Sr2Co2CuO5 (Amm2)

Sr2Co2CuO5 was derived from Ca2Cu3O5 (Cmmm; itself a constructed crystal) by replacing 66.7% of the Cu by Co in an ordered pattern, then replacing Ca by Sr.

VASP relaxed the cell in r2SCAN, with PBE PAW potentials (O, Co, Cu, Sr_sv), a 520 eV cutoff, Gaussian smearing of 0.1 eV. That geometry also served for the hybrid HSE06 (VASP). A copy was also relaxed with PBEsol (VASP) and the machine-learned potential PET-OMat-S.

Computing times, on virtual CPUs of a shared Intel Xeon server
Method | k-points | One run
r2SCAN (VASP) | 11×9×9 | not given
r2SCAN (GPAW) | 11×9×9 | 1.8 h on 8 CPUs
PBEsol (VASP) | 11×9×9 | not given
HSE06 (VASP) | 6×5×5 | not given
PET-OMat-S | n/a | under 1 s on 1 CPU
One run is the wall time to compute the 10-atom cell from scratch, at fixed geometry with those k-points, plus any analysis of its bands, orbitals and charges, which differs between methods.

r2SCAN tends to overstate a metal's moments. The density of states is a broadened average over interpolated bands, and can be 20% or more from the value at the Fermi level itself. The spins were started parallel, and another order may lie lower.

Property | Method and value
Formation energy (eV/atom) | r2SCAN gives −1.799
Spin moment per atom (μB) | r2SCAN gives 0.48, HSE06 gives 0.58, PBEsol gives 0.35
Volume per atom (Å³) | r2SCAN gives 13.19, PET-OMat-S gives 13.84
Density of states at E_F (states/eV per atom) | r2SCAN gives 0.24, PBEsol gives 0.62

It has no band gap in r2SCAN, and the states at the Fermi level are mainly Co d. PBEsol+DMFT in the program w2dynamics has no result, as it moved more charge than its fixed density allows.

At 0 K, PET-OMat-S finds it unstable, with imaginary vibration at the zone centre (down to 109i cm⁻¹).

The crystal is orthorhombic (Amm2). Its primitive cell in fractional coordinates:
a, b, c = 3.495, 3.867, 9.946 Å; α, β, γ = 78.79°, 90°, 90°
O 0.5 0.0006 0.9987
O 0.5 0.7949 0.4102
O 0.5 0.2026 0.5948
O 0.5 0.6032 0.7936
O 0.5 0.3993 0.2015
Sr 0 0.8974 0.2052
Sr 0 0.1015 0.7971
Co 0.5 0.5008 0.9985
Co 0.5 0.6988 0.6025
Cu 0.5 0.301 0.398